Relaxed surfaces of BaLa2Te4 (I-42d)

Miller indices refer to the conventional cell with roughly a = 9.8 Å, c = 9.8 Å. A slab's termination, or an adsorbate's site, needn't be the most stable one. Unless it was free, the lattice is the bulk crystal's, which may come from another functional.

A (100) slab (6 Ba, 12 La and 24 Te atoms), relaxed in r2SCAN+rVV10 with the first 17 atoms held:
42
Lattice="9.8255 0 0 0 9.8862 0 0 0 30.6294" pbc="T T F"
La 8.597 2.472 12.35
Te 5.492 1.673 12.843
Te 1.877 3.271 12.843
Ba 2.456 0 13.617
Ba 4.913 4.943 13.617
Te 1.877 6.616 14.391
Te 5.492 8.214 14.391
La 8.597 7.415 14.884
Te 9.246 0.774 15.29
Te 7.949 4.169 15.29
La 6.141 1.267 16.089
La 1.228 3.676 16.089
Te 3.036 0.774 16.888
Te 4.333 4.169 16.888
La 3.685 7.415 17.293
Te 0.58 6.616 17.786
Te 6.789 8.214 17.786
Te 7.447 7.954 7.985
Ba 9.775 0.268 8.671
Ba 7.439 4.798 8.662
Te 0.767 3.566 9.271
Te 6.717 1.654 9.429
Te 4.371 5.608 10.238
Te 2.971 9.214 10.164
La 3.727 2.478 10.292
La 6.171 8.521 10.822
La 1.317 6.271 11.172
Te 8.026 5.683 11.909
Te 9.249 9.132 11.89
Ba 0.062 0.068 18.583
Ba 7.361 4.985 18.609
Te 6.844 1.682 19.146
Te 0.723 3.289 19.648
La 3.817 2.362 19.823
Te 3.044 9.069 20.206
Te 4.273 5.622 20.421
La 1.172 6.489 20.888
La 6.139 8.428 21.032
Te 9.191 9.242 21.847
La 8.133 2.34 21.907
Te 8.069 5.573 21.942
Te 5.292 1.333 22.591

A (100) slab (6 Ba, 12 La and 24 Te atoms), relaxed in r2SCAN+rVV10:
42
Lattice="9.8255 0 0 0 9.8862 0 0 0 30.6294" pbc="T T F"
Ba 7.335 4.554 7.963
Te 6.576 1.449 8.615
Te 0.65 3.641 8.6
Te 4.392 5.592 9.401
La 3.556 2.415 9.535
Te 3.002 9.164 9.571
La 1.325 6.312 10.41
La 6.057 8.646 10.448
Te 7.966 5.733 11.054
Te 9.232 9.114 11.061
La 8.614 2.419 11.442
Te 5.5 1.713 12.138
Te 1.842 3.287 12.135
Ba 4.941 4.978 12.832
Ba 2.419 0.001 12.88
Te 1.885 6.615 13.618
Te 5.482 8.246 13.623
La 8.597 7.451 13.997
Te 9.227 0.787 14.481
Te 7.961 4.225 14.48
La 6.141 1.312 15.315
La 1.228 3.696 15.315
Te 3.055 0.787 16.148
Te 4.321 4.225 16.15
La 3.685 7.451 16.633
Te 0.572 6.615 17.012
Te 6.8 8.246 17.006
Ba 0.038 0.001 17.749
Ba 7.341 4.978 17.798
Te 6.782 1.713 18.491
Te 0.614 3.287 18.494
La 3.668 2.419 19.187
Te 4.316 5.733 19.575
Te 3.05 9.114 19.569
La 1.132 6.312 20.219
La 6.225 8.646 20.181
La 8.726 2.415 21.094
Te 9.28 9.164 21.058
Te 7.89 5.592 21.229
Te 5.706 1.449 22.015
Te 1.806 3.641 22.029
Ba 4.947 4.554 22.666

A (100) slab (6 Ba, 12 La and 24 Te atoms), relaxed in r2SCAN+rVV10 with the first 17 atoms held:
42
Lattice="9.8255 0 0 0 9.8862 0 0 0 30.2241" pbc="T T F"
Te 3.036 0.774 12.438
Te 4.333 4.169 12.438
La 3.685 7.415 12.843
Te 0.58 6.616 13.336
Te 6.789 8.214 13.336
Ba 0 0 14.11
Ba 7.369 4.943 14.11
Te 6.789 1.673 14.884
Te 0.58 3.271 14.884
La 3.685 2.472 15.378
Te 4.333 5.717 15.783
Te 3.036 9.112 15.783
La 1.228 6.21 16.582
La 6.141 8.619 16.582
Te 7.949 5.717 17.381
Te 9.246 9.112 17.381
La 8.597 2.472 17.786
Te 5.632 1.778 8.303
Te 1.737 3.165 8.303
La 8.597 2.472 8.362
Ba 4.622 4.95 9.13
Ba 2.747 9.88 9.13
Te 1.772 6.702 9.901
Te 5.598 8.127 9.901
Te 9.298 0.643 10.712
Te 7.896 4.3 10.712
La 8.597 7.415 10.8
La 6.112 1.196 11.631
La 1.257 3.747 11.631
Te 5.452 1.783 18.165
Te 1.917 3.16 18.165
Ba 4.906 5.106 19.194
Ba 2.463 9.724 19.194
Te 1.741 6.482 19.813
Te 5.628 8.347 19.813
La 8.597 7.415 20.074
Te 9.125 0.699 20.796
Te 8.07 4.244 20.796
La 5.97 1.616 21.346
La 1.399 3.327 21.346
Te 3.088 0.775 22.298
Te 4.281 4.168 22.298

A (110) slab (8 Ba, 16 La and 32 Te atoms), relaxed in r2SCAN+rVV10 with the first 22 atoms held:
56
Lattice="8.5442 0 0 -2.7547 16.0779 0 0 0 29.7813" pbc="T T F"
La 7.141 0.515 12.247
La 1.492 8.554 12.247
Te -0.818 6.138 13.125
Te 2.077 14.177 13.125
Te 3.454 6.138 13.161
Te -2.195 14.177 13.161
La 2.869 0.515 14.039
La 5.764 8.554 14.039
Te 0.336 2.53 14.255
Te 3.231 10.569 14.255
Ba 5.72 4.019 14.891
Ba 0.07 12.058 14.891
Te 6.05 0.541 15.526
Te 0.4 8.58 15.526
La 1.438 5.514 15.742
La 4.333 13.553 15.742
Te 4.494 6.869 16.621
Te -1.156 14.908 16.621
Te 3.046 2.849 16.656
Te 5.941 10.888 16.656
La -0.009 1.494 17.534
La 2.885 9.533 17.534
Ba 5.593 15.864 8.016
Te -2.073 12.671 8.42
Te 3.521 4.574 8.478
La 4.34 1.741 9.227
La -1.277 9.646 9.183
Te 7.29 2.695 9.54
Te -0.029 6.878 9.527
Te 2.822 14.902 9.464
Te 1.595 10.78 9.648
La 5.684 5.556 10.593
Te 1.747 0.473 10.656
Te 4.637 8.59 10.703
La 0.051 13.404 10.695
Ba 1.385 4.128 11.193
Ba 4.288 12.071 11.2
Te 4.576 2.548 12.192
Te -1.099 10.604 12.178
Te 7.477 4.574 17.601
Te 1.846 12.684 17.612
Ba 4.263 0.073 18.603
Ba 7.118 8.103 18.559
Te 1.822 6.6 19.037
La -1.295 12.483 19.136
La 4.39 4.613 19.152
Te 4.713 14.584 19.164
Te 0.721 10.145 20.124
Te 4.969 10.38 20.243
Te 6.459 2.142 20.263
Te 2.114 2.404 20.306
La -0.126 4.649 20.572
La 2.712 12.403 20.608
Te 5.927 6.276 21.291
Te 0.241 14.286 21.375
Ba 0.269 0.132 21.76

A (321) slab (8 Ba, 16 La and 32 Te atoms), relaxed in r2SCAN+rVV10 with the first 27 atoms held:
56
Lattice="8.5442 0 0 -2.9648 21.2784 0 0 0 27.9868" pbc="T T F"
La 2.815 6.11 11.907
Te 4.424 8.927 11.895
Te 4.608 0.846 12.164
La 2.799 15.775 12.246
La 1.368 10.495 12.28
Te 0.489 18.346 12.282
Te 4.761 18.358 12.315
Ba 5.649 12.186 12.593
Te 1.778 3.143 12.71
Te 0.266 13.801 12.704
Te 5.871 5.119 13.182
Ba -1.517 20.927 13.253
Te 0.33 7.67 13.491
La -1.473 16.364 13.939
Te 7.318 1.334 14.536
La 2.745 19.795 14.548
Te 4.538 14.532 14.805
La 4.263 2.902 14.921
La 5.694 8.183 14.887
Te 3.384 10.753 14.923
Te -0.888 10.765 14.956
Ba 0 4.593 15.234
Te 3.161 6.209 15.345
Te 1.708 16.829 15.351
Te 5.801 18.804 15.823
Ba 1.377 13.334 15.894
Te 3.225 0.077 16.132
Te 0.142 20.66 8.108
Te 1.396 16.522 9.148
Te 4.843 4.453 9.64
La 0.125 13.698 9.617
La 2.702 2.126 9.744
Te 0.715 4.838 9.652
La -1.328 18.336 9.772
Ba 2.729 19.715 9.871
Te -0.783 10.649 10.013
Te 0.036 0.236 10.093
Ba 6.965 7.205 10.394
Te 2.983 12.793 10.555
Te 6.068 15.368 10.703
La 7.195 2.829 11.329
La 1.452 8.697 16.392
La 5.265 12.198 17.09
Te -1.395 15.003 17.349
Te 7.537 7.081 17.379
La 4.237 16.477 17.379
La 0.073 0.531 17.509
Te 6.341 2.948 17.838
Te 2.149 3.209 17.754
Ba -0.067 18.202 17.977
Te 4.193 9.214 18.097
Te 3.094 19.693 18.234
Ba 4.543 5.81 18.448
Te 3.215 13.862 18.743
La 4.121 0.967 18.92
Te -1.313 20.674 19.993

A (211) slab (6 Ba, 12 La and 24 Te atoms), relaxed in r2SCAN+rVV10 with the first 18 atoms held:
42
Lattice="8.5442 0 0 -0.07 13.9382 0 0 0 27.8067" pbc="T T F"
Te 4.608 2.752 11.741
Te 1.778 5.11 11.843
Te 0.33 9.703 11.752
Te 5.871 7.139 11.932
Te 3.384 13.002 12.573
Te 7.656 13.019 12.604
Ba 1.447 1.782 13.038
La 5.694 10.471 13.025
Te 3.161 8.619 13.849
Te 7.318 3.68 13.978
Ba 0 7.012 14.046
La 4.263 5.292 14.059
La 5.71 0.916 14.524
La 1.422 11.37 14.576
Te 3.225 2.748 15.784
Te 7.433 9.735 15.773
Te 4.602 12.093 15.875
Te 0.222 0.184 15.964
Te 3.068 0.439 8.054
Te 0.736 6.094 8.501
Te 4.874 5.692 8.583
Ba 6.931 8.4 8.974
La 2.689 3.483 9.137
Te 0.029 1.701 9.806
Te 4.308 10.531 9.777
Ba 5.597 13.906 9.992
La 1.503 12.564 10.19
La 2.891 7.714 10.519
La 7.205 4.464 10.648
Te 6.123 6.174 16.457
Te 1.937 6.186 16.996
Ba 4.081 8.908 17.183
La 0.026 3.521 17.413
La 7.114 12.164 17.95
Te 6.059 1.436 18.064
Ba 2.91 0.015 18.201
Te 1.425 10.765 18.189
La 4.41 4.215 18.471
La 8.02 7.872 18.47
Te 1.953 2.795 19.767
Te 6.017 9.921 19.778
Te 7.141 5.166 19.864

A (112) slab (6 Ba, 12 La and 24 Te atoms), relaxed in r2SCAN+rVV10 with the first 18 atoms held:
42
Lattice="8.5442 0 0 0 13.9813 0 0 0 27.5393" pbc="T T F"
Te 7.015 1.73 11.6
Te 2.743 8.756 11.6
Te 1.181 4.131 11.919
Te 5.453 6.355 11.919
Te 3.783 12.216 12.331
Te 8.055 12.251 12.331
La 1.527 0.852 12.955
La 5.799 9.634 12.955
Te 4.012 2.86 13.909
La 7.192 4.347 13.934
La 2.92 6.139 13.934
Te 8.284 7.626 13.909
Ba 5.79 0 14.45
Ba 1.517 10.486 14.45
Te 8.463 1.765 15.62
Te 4.191 8.721 15.62
Te 6.901 11.121 15.939
Te 2.628 13.346 15.939
Te 3.64 10.679 8.016
Te 7.912 13.788 8.016
Te 6.6 5.098 8.31
Te 2.328 5.387 8.31
La 0.147 2.809 9.018
La 4.419 7.677 9.018
La 1.281 11.702 9.732
La 5.553 12.766 9.732
Te 2.639 0.704 9.838
Te 6.911 9.782 9.838
Ba 4.351 3.54 10.323
Ba 0.079 6.946 10.323
Te 5.294 5.166 16.718
Te 1.022 5.32 16.718
La 2.971 2.459 16.93
La 7.244 8.027 16.93
La 4.361 11.298 17.829
La 0.089 13.17 17.829
Te 5.599 0.384 18.221
Te 1.327 10.102 18.221
Ba 7.448 3.243 18.529
Ba 3.176 7.243 18.529
Te 1.53 1.406 19.548
Te 5.803 9.08 19.548

A (310) slab (16 Ba, 32 La and 64 Te atoms), relaxed in r2SCAN+rVV10 with the first 50 atoms held:
112
Lattice="16.3854 0 0 5.8919 18.747 0 0 0 28.3052" pbc="T T F"
La 1.496 0.817 12.169
La 7.453 6.67 12.209
La 4.442 10.191 12.169
La 10.399 16.043 12.209
Te 14.084 9.055 12.29
Te 17.03 18.429 12.29
Te 9.778 4.044 12.368
Te 1.555 4.053 12.384
Te 4.501 13.427 12.384
Te 12.724 13.417 12.368
Ba 17.104 7.499 12.589
Ba 20.05 16.872 12.589
Te 4.75 0.474 12.811
Te 14.446 5.152 12.795
Te 7.696 9.848 12.811
Te 17.392 14.525 12.795
Te 4.086 7.048 12.889
Te 7.031 16.422 12.889
La 8.16 1.298 12.97
La 12.643 2.464 13.01
La 11.106 10.671 12.97
La 15.589 11.837 13.01
Te 10.38 7.645 13.884
Te 13.326 17.018 13.884
Ba 4.455 3.749 14.153
Ba 7.401 13.123 14.153
Te 15.264 0.96 14.421
Te 18.21 10.334 14.421
La 16.4 3.858 15.335
La 13.39 7.379 15.295
La 19.346 13.231 15.335
La 16.336 16.752 15.295
Te 6.646 6.243 15.416
Te 9.592 15.617 15.416
Te 2.34 1.232 15.495
Te 10.503 1.241 15.51
Te 5.286 10.605 15.495
Te 13.449 10.615 15.51
Ba 9.666 4.687 15.716
Ba 12.612 14.06 15.716
Te 7.008 2.34 15.921
Te 16.644 7.036 15.937
Te 9.954 11.713 15.921
Te 19.59 16.409 15.937
Te 13.033 4.236 16.016
Te 15.979 13.61 16.016
La 3.668 7.859 16.097
La 8.151 9.025 16.136
La 6.614 17.233 16.097
La 11.097 18.398 16.136
Ba 0.189 0.088 8.039
Te 13.928 6.617 8.195
Te 16.911 15.937 8.214
Te 2.12 2.699 8.903
Te 5.078 12.069 9.016
Te 20.419 16.348 9.148
Te 8.888 6.724 9.238
Te 17.437 6.965 9.264
La 15.119 9.306 9.311
Te 11.846 16.117 9.267
La 17.915 18.668 9.315
Ba 5.115 0.75 9.397
La 9.078 3.689 9.39
Ba 7.987 10.097 9.37
La 12.042 13.039 9.388
Te 12.196 3.197 9.466
Te 15.151 12.591 9.494
Te 8.621 0.594 9.616
Te 11.535 9.994 9.635
Te 8.365 17.337 9.727
La 15.575 4.392 9.807
Te 5.385 8.027 9.793
La 18.559 13.568 9.797
La 3.58 5.451 10.15
La 6.478 14.658 10.178
Te 14.923 1.188 10.719
Ba 11.87 6.638 10.828
Te 17.855 10.533 10.767
Ba 14.836 15.957 10.829
Te 6.229 3.723 11.053
Te 9.186 13.132 11.069
Te 2.992 4.749 17.237
Te 5.935 14.147 17.233
Ba 13.444 0.994 17.487
Te 10.774 7.6 17.534
Ba 16.383 10.321 17.466
Te 13.738 17.013 17.585
La 9.04 13.844 18.13
La 6.137 4.645 18.157
La 9.127 1.265 18.502
Te 6.138 7.785 18.515
La 11.953 10.489 18.497
Te 9.014 17.126 18.582
Te 15.64 3.543 18.668
Te 18.589 12.918 18.692
Te 14.169 7.735 18.817
Te 17.128 17.097 18.841
Ba 2.199 1.676 18.905
La 16.993 6.343 18.917
Ba 5.191 10.961 18.94
La 19.954 15.713 18.916
Te 9.083 4.438 19.034
La 12.315 5.047 19
La 15.403 14.306 18.986
Te 21.856 18.121 19.045
Te 18.9 8.727 19.063
Te 12.013 13.841 19.156
Te 8.7 10.919 19.282
Te 5.773 1.543 19.397
Te 11.755 2.148 20.119
Te 14.659 11.495 20.081
Ba 11.747 17.043 20.265

A (001) slab (6 Ba, 12 La and 24 Te atoms), relaxed in r2SCAN+rVV10:
42
Lattice="9.8862 0 0 0 9.8862 0 0 0 30.5383" pbc="T T F"
Te 8.212 6.574 8.209
La 7.921 3.521 8.321
Te 0.993 2.953 8.488
Ba 0.07 9.499 9.125
Te 6.719 0.771 9.514
Te 3.34 9.255 9.76
La 6.018 7.436 10.392
La 3.691 2.464 10.463
Te 3.297 5.745 10.994
Te 6.624 4.151 11.073
Ba 0.091 4.955 11.525
Te 9.099 8.157 12.129
Te 0.753 1.647 12.173
La 7.446 1.245 12.776
La 2.478 8.613 12.793
Te 4.177 1.679 13.474
Te 5.746 8.235 13.475
Ba 4.931 4.96 14.049
Te 8.208 4.174 14.623
Te 1.664 5.715 14.625
La 1.226 2.472 15.269
La 8.657 7.415 15.269
Te 8.208 0.769 15.915
Te 1.664 9.114 15.913
Ba 4.931 9.869 16.489
Te 4.177 3.265 17.064
Te 5.746 6.595 17.063
La 2.478 6.217 17.745
La 7.446 3.698 17.762
Te 0.753 3.296 18.365
Te 9.099 6.672 18.409
Ba 0.091 9.874 19.013
Te 6.624 0.792 19.465
Te 3.297 9.084 19.544
La 3.691 2.479 20.075
La 6.018 7.394 20.146
Te 3.34 5.574 20.779
Te 6.719 4.172 21.024
Ba 0.07 5.331 21.413
Te 0.993 1.99 22.051
La 7.921 1.422 22.217
Te 8.212 8.255 22.329

A (111) slab (8 Ba, 16 La and 32 Te atoms), relaxed in r2SCAN+rVV10 with the first 25 atoms held:
56
Lattice="13.9384 0 0 6.9263 12.0957 0 0 0 28.8648" pbc="T T F"
Te 6.872 1.943 12.032
Te 12.347 7.892 12.172
Te 18.218 9.827 12.201
Te 7.966 6.618 12.421
La 9.631 0.559 13.293
La 15.68 8.106 13.256
Ba 12.207 11.117 13.274
Te 10.339 3.994 13.456
Te 4.284 5.789 13.596
Te 8.88 9.923 13.625
Te 14.939 2.621 13.845
Ba 7.012 4.065 14.698
La 10.508 7.076 14.717
La 6.125 8.575 14.68
Te 13.841 5.983 14.88
Te 4.323 1.772 15.049
Te 19.316 11.933 15.02
Te 14.935 10.658 15.269
La 1.784 0.05 16.104
Ba 12.25 3.061 16.122
La 2.662 4.599 16.141
Te 17.308 8.034 16.304
Te 11.253 9.829 16.444
Te 8.923 1.867 16.473
Te 7.97 6.661 16.693
Te 8.833 1.326 7.922
Te 11.482 10.039 7.958
Ba 13.647 7.812 8.939
La 6.04 0.506 9.128
Te 6.65 9.869 9.076
Te 5.558 3.805 9.192
La 17.649 11.34 9.324
Te 10.928 5.854 9.357
La 8.772 3.762 10.221
La 9.618 8.893 10.327
Ba 5.229 6.958 10.395
Te 3.237 0.199 10.719
Te 15.772 5.73 10.689
Te 11.471 1.851 10.774
Te 14.929 10.543 10.861
La 3.689 3.078 11.91
La 12.993 4.679 11.92
Ba 7.007 12.058 11.873
La 17.317 11.106 17.379
La 5.945 0.394 17.62
Ba 13.965 8.131 17.58
Te 15.024 2.715 17.936
Te 6.616 10.065 17.892
Te 11.316 5.973 18.014
Te 5.523 3.819 18.131
La 8.628 4.439 18.752
La 9.433 8.776 18.853
Ba 5.379 7.095 19.056
Te 10.201 11.859 19.19
Te 15 10.844 19.429
Te 8.16 6.646 20.871

A (301) slab (8 Ba, 16 La and 32 Te atoms), relaxed in r2SCAN+rVV10 with the first 23 atoms held:
56
Lattice="9.8862 0 0 4.9431 15.5452 0 0 0 27.3793" pbc="T T F"
Te 8.214 12.44 11.256
La 8.619 2.707 11.415
Te 5.717 0.739 11.598
Te 9.112 5.905 11.645
Te 3.271 8.52 11.574
Ba 4.943 11.644 11.805
La 7.415 15.541 11.776
Te 11.559 11.948 12.724
La 6.21 7.365 12.977
Te 1.673 2.782 13.231
Ba 4.943 3.086 14.149
La 12.358 14.735 14.179
Te 9.112 8.825 14.31
Te 3.271 6.211 14.38
Te 5.717 13.991 14.357
La 8.619 12.023 14.539
Te 8.214 2.29 14.698
Te 5.717 10.055 14.722
Te 9.112 15.221 14.769
Ba 9.886 5.415 14.93
La 12.358 9.311 14.9
Te 6.616 5.718 15.848
La 1.267 1.136 16.101
Te 4.49 5.98 7.827
Ba 0.201 0.146 7.878
Te 8.069 2.929 8.109
Te 10.606 10.954 8.059
Te 4.388 12.187 8.209
Te 8.532 14.764 8.224
La 7.581 11.736 8.315
Te 10.684 6.989 8.425
La 3.4 8.885 8.431
Ba 4.798 2.501 8.598
La 7.563 5.995 8.845
Te 1.647 2.545 9.653
Te 6.609 8.999 9.762
La 11.216 13.534 9.917
La 2.423 5.414 10.856
Ba 9.846 9.257 10.987
Te 14.069 14.999 11.042
Te 5.663 4.698 11.224
Te 11.604 12.149 16.327
La 7.218 8.362 17.337
Te 8.088 0.03 17.421
Te 4.375 2.624 17.493
Te 10.508 7.596 17.545
Ba 5.05 12.61 17.457
La 3.637 5.706 17.672
La 7.494 3.293 17.796
Te 10.625 3.861 17.853
Te 8.262 11.354 17.99
Te 4.082 9.141 18.062
Ba 9.805 14.762 18.073
La 11.106 10.239 18.713
Te 6.683 15.166 18.804
Te 6.359 5.977 19.423
